Relaxed structures: P42/mnm ZnF2(100) on P21/c Pb2O3(100)

3 cells of ZnF2(100) on 1 of Pb2O3(100), with [01-1] along [010]; the film is strained by +3.0% and −2.3% in the plane and −0.3% along its normal. The learned potential PET-MAD placed the film on the substrate, for up to three pairs of terminations. DFT then relaxed up to 6 Å on each side of the interface, with the rest of the substrate held and the rest of the film rigid, and the same atoms of each slab alone.

The interface (48 F, 48 O, 32 Pb and 24 Zn atoms), relaxed in r2SCAN+rVV10:
152
Lattice="5.6587 0 0 0 7.8235 0 0 0 60.48" pbc="T T F"
Pb 4.217 3.003 7.41
Pb 4.272 6.915 7.41
O 0.538 3.888 7.525
O 2.291 7.802 7.521
O 5.07 1.151 8.624
O 3.422 5.063 8.624
Pb 1.425 0.432 9.306
Pb 1.407 4.344 9.306
O 2.553 2.39 9.467
O 0.28 6.3 9.473
O 3.198 7.547 10.549
Pb 4.268 1.659 10.644
O 5.294 3.634 10.55
Pb 4.219 5.57 10.645
O 0.564 0.9 11.258
O 2.264 4.809 11.259
O 3.547 2.048 12.587
O 4.94 5.96 12.587
Pb 1.359 2.694 12.716
Pb 1.47 6.606 12.716
Pb 4.188 0.368 14.262
Pb 4.3 4.28 14.262
O 0.718 1.014 14.391
O 2.111 4.926 14.391
O 3.346 2.185 15.635
O 5.142 6.097 15.635
Pb 1.439 1.354 16.348
Pb 1.39 5.266 16.348
O 0.381 3.303 16.504
O 2.448 7.215 16.504
O 5.278 0.712 17.433
O 3.211 4.623 17.433
Pb 4.219 2.66 17.589
Pb 4.269 6.572 17.589
O 2.313 1.829 18.302
O 0.516 5.741 18.302
O 4.94 3 19.546
O 3.547 6.912 19.546
Pb 1.47 3.647 19.674
Pb 1.359 7.558 19.674
Pb 4.3 1.32 21.221
Pb 4.188 5.232 21.221
O 2.111 1.966 21.35
O 0.718 5.878 21.35
O 5.142 3.138 22.594
O 3.346 7.049 22.594
Pb 1.39 2.307 23.306
Pb 1.439 6.218 23.306
O 0.381 0.343 23.462
O 2.448 4.255 23.462
O 3.211 1.664 24.392
O 5.278 5.576 24.392
Pb 4.269 3.613 24.548
Pb 4.219 7.524 24.548
O 0.516 2.781 25.261
O 2.313 6.693 25.261
O 4.94 0.041 26.505
O 3.547 3.953 26.505
Pb 1.47 0.687 26.633
Pb 1.359 4.599 26.633
Pb 4.188 2.272 28.18
Pb 4.3 6.184 28.18
O 0.718 2.919 28.309
O 2.111 6.83 28.309
O 3.384 4.093 29.543
O 5.071 0.141 29.636
Pb 1.463 3.313 30.211
Pb 1.368 7.22 30.248
O 0.36 5.23 30.399
O 2.427 1.315 30.486
O 5.298 2.568 31.259
O 3.168 6.496 31.449
Pb 4.263 4.514 31.545
Pb 4.229 0.621 31.641
O 2.296 3.86 32.147
O 0.529 7.591 32.244
Pb 1.251 2.103 33.405
O 5.285 4.565 33.409
O 3.417 1.152 33.488
Pb 1.496 5.873 33.461
F 3.023 3.46 34.926
F 1.484 0.654 35.243
F 5.376 6.429 35.192
Zn 4.656 4.532 35.289
Zn 3.415 1.502 35.515
F 5.035 2.374 36.292
Zn 1.394 6.833 36.282
F 1.321 4.928 36.491
F 3.275 7.531 36.556
F 4.062 4.98 37.128
F 2.213 2.276 37.204
F 0.267 7.651 37.556
Zn 2.378 4.128 37.943
Zn 0.387 1.773 37.996
Zn 4.154 6.874 38.168
F 2.402 6.114 38.849
F 4.31 0.989 38.914
F 0.585 3.545 38.892
F 1.506 0.938 39.543
F 3.42 3.547 39.503
F 5.252 6.118 39.577
Zn 3.229 1.679 40.385
Zn 5.116 4.286 40.385
Zn 1.343 6.894 40.385
F 4.895 2.48 41.321
F 1.123 5.088 41.321
F 3.009 7.696 41.321
F 2.067 2.479 41.785
F 3.953 5.087 41.785
F 0.18 7.695 41.785
Zn 0.4 1.677 42.719
Zn 2.286 4.285 42.719
Zn 4.172 6.893 42.719
F 4.394 0.875 43.655
F 0.622 3.482 43.655
F 2.508 6.09 43.655
F 1.564 0.876 44.117
F 3.45 3.484 44.117
F 5.336 6.092 44.117
Zn 3.229 1.679 45.052
Zn 5.116 4.286 45.052
Zn 1.343 6.894 45.052
F 4.895 2.48 45.988
F 1.123 5.088 45.988
F 3.009 7.696 45.988
F 2.067 2.479 46.452
F 3.953 5.087 46.452
F 0.18 7.695 46.452
Zn 0.4 1.677 47.386
Zn 2.286 4.285 47.386
Zn 4.172 6.893 47.386
F 4.376 0.894 48.293
F 0.603 3.502 48.293
F 2.489 6.11 48.293
F 1.545 0.9 48.814
F 3.431 3.508 48.814
F 5.317 6.115 48.814
Zn 3.234 1.676 49.72
Zn 5.121 4.284 49.72
Zn 1.348 6.892 49.72
F 4.949 2.433 50.6
F 1.176 5.041 50.6
F 3.063 7.649 50.6
F 2.175 2.414 51.216
F 4.061 5.022 51.216
F 0.289 7.63 51.216
Zn 0.342 1.682 52.101
Zn 2.229 4.29 52.101
Zn 4.115 6.898 52.101
F 4.591 0.697 53.045
F 0.819 3.305 53.045
F 2.705 5.913 53.045

The strained slab of P42/mnm ZnF2(100) alone (48 F and 24 Zn atoms), relaxed in r2SCAN+rVV10:
72
Lattice="5.6587 0 0 0 7.8235 0 0 0 32" pbc="T T F"
F 1.757 0.695 6.854
F 3.643 3.304 6.854
F 5.528 5.912 6.854
Zn 3.163 1.684 7.798
Zn 5.049 4.293 7.799
Zn 1.277 6.901 7.798
F 5.021 2.41 8.665
F 1.249 5.018 8.666
F 3.135 7.625 8.665
F 2.128 2.433 9.299
F 4.013 5.041 9.299
F 0.241 7.648 9.299
Zn 0.404 1.681 10.173
Zn 2.29 4.289 10.173
Zn 4.176 6.897 10.173
F 4.372 0.907 11.071
F 0.598 3.515 11.07
F 2.485 6.122 11.069
F 1.542 0.901 11.598
F 3.43 3.508 11.597
F 5.316 6.116 11.597
Zn 3.229 1.682 12.5
Zn 5.115 4.29 12.5
Zn 1.343 6.898 12.5
F 4.895 2.484 13.436
F 1.123 5.092 13.436
F 3.009 7.699 13.436
F 2.067 2.483 13.9
F 3.953 5.09 13.9
F 0.18 7.698 13.9
Zn 0.399 1.681 14.834
Zn 2.285 4.289 14.834
Zn 4.172 6.896 14.834
F 4.394 0.878 15.77
F 0.621 3.486 15.77
F 2.507 6.094 15.77
F 1.563 0.88 16.232
F 3.45 3.487 16.232
F 5.336 6.095 16.232
Zn 3.229 1.682 17.167
Zn 5.115 4.29 17.167
Zn 1.343 6.898 17.167
F 4.895 2.484 18.103
F 1.123 5.092 18.103
F 3.009 7.699 18.103
F 2.067 2.483 18.567
F 3.953 5.09 18.567
F 0.18 7.698 18.567
Zn 0.399 1.681 19.501
Zn 2.285 4.289 19.501
Zn 4.172 6.896 19.501
F 4.375 0.898 20.408
F 0.603 3.506 20.408
F 2.489 6.113 20.408
F 1.545 0.903 20.929
F 3.431 3.511 20.929
F 5.317 6.119 20.929
Zn 3.234 1.68 21.835
Zn 5.12 4.287 21.835
Zn 1.348 6.895 21.835
F 4.949 2.436 22.716
F 1.176 5.044 22.716
F 3.062 7.652 22.716
F 2.175 2.417 23.331
F 4.061 5.025 23.331
F 0.289 7.633 23.331
Zn 0.342 1.686 24.216
Zn 2.228 4.293 24.216
Zn 4.115 6.901 24.216
F 4.591 0.701 25.16
F 0.819 3.308 25.16
F 2.705 5.916 25.16
